Relaxed crystal structures

HgRhF6 (R-3), relaxed in r2SCAN:
{"group": "R-3", "cell": {"a": 5.147, "c": 14.642}, "sites": [["Hg", "3a", 0, 0, 0], ["Rh", "3b", 0, 0, 0.5], ["F", "18f", 0.0203, 0.3785, 0.0899]]}

HgPdF4 (P21/c), relaxed in r2SCAN:
{"group": "P2_1/c", "cell": {"a": 5.491, "b": 5.46, "c": 5.58, "beta": 87.95}, "sites": [["Pd", "2a", 0, 0, 0], ["Hg", "2d", 0.5, 0, 0.5], ["F", "4e", 0.3327, 0.3312, 0.3651], ["F", "4e", 0.1571, 0.689, 0.8011]]}

AgHgF4 (P4/mbm), relaxed in r2SCAN:
{"group": "P4/mbm", "cell": {"a": 5.487, "c": 5.569}, "sites": [["Ag", "2c", 0, 0.5, 0.5], ["Hg", "2a", 0, 0, 0], ["F", "8k", 0.2008, 0.7008, 0.2445]]}

HgPd2F6 (R3), relaxed in r2SCAN:
{"group": "R3", "cell": {"a": 5.767, "c": 14.669}, "sites": [["Pd", "3a", 0, 0, 0.005], ["Pd", "3a", 0, 0, 0.5048], ["Hg", "3a", 0, 0, 0.2904], ["F", "9b", 0.3789, -0.001, 0.2546], ["F", "9b", 0.6044, 0.018, 0.7458]]}

HgPd2F6 (Pmn21), relaxed in r2SCAN:
{"group": "Pmn2_1", "cell": {"a": 8.128, "b": 5.946, "c": 5.576}, "sites": [["Hg", "2a", 0, 0.8309, 0.97], ["Pd", "4b", 0.2496, 0.741, 0.4996], ["F", "2a", 0, 0.1914, 0.1102], ["F", "2a", 0, 0.7062, 0.362], ["F", "4b", 0.1901, 0.0381, 0.7047], ["F", "4b", 0.179, 0.5656, 0.8235]]}

HgPd2F6 (P21/m), relaxed in r2SCAN:
{"group": "P2_1/m", "cell": {"a": 5.982, "b": 8.101, "c": 5.707, "beta": 89.79}, "sites": [["Hg", "2e", 0.0641, 0.25, 0.9784], ["Pd", "2c", 0, 0, 0.5], ["Pd", "2b", 0.5, 0, 0], ["F", "2e", 0.4384, 0.25, 0.1108], ["F", "2e", 0.9724, 0.25, 0.3642], ["F", "4f", 0.2656, 0.0678, 0.7305], ["F", "4f", 0.8127, 0.0573, 0.8187]]}

HgPd2F6 (R3), relaxed in HSE06:
{"group": "R3", "cell": {"a": 5.779, "c": 14.944}, "sites": [["Pd", "3a", 0, 0, 0.005], ["Pd", "3a", 0, 0, 0.5052], ["Hg", "3a", 0, 0, 0.2937], ["F", "9b", 0.3754, -0.002, 0.2551], ["F", "9b", 0.5994, 0.0195, 0.7454]]}

PdRhF6 (R-3), relaxed in r2SCAN:
{"group": "R-3", "cell": {"a": 4.929, "c": 13.947}, "sites": [["Pd", "3a", 0, 0, 0], ["Rh", "3b", 0, 0, 0.5], ["F", "18f", 0.0075, 0.3449, 0.0855]]}

HgMo2F6 (Fm-3m), relaxed in r2SCAN:
{"group": "Fm-3m", "cell": {"a": 8.313}, "sites": [["Hg", "4a", 0, 0, 0], ["Mo", "8c", 0.25, 0.25, 0.25], ["F", "24d", 0, 0.25, 0.25]]}
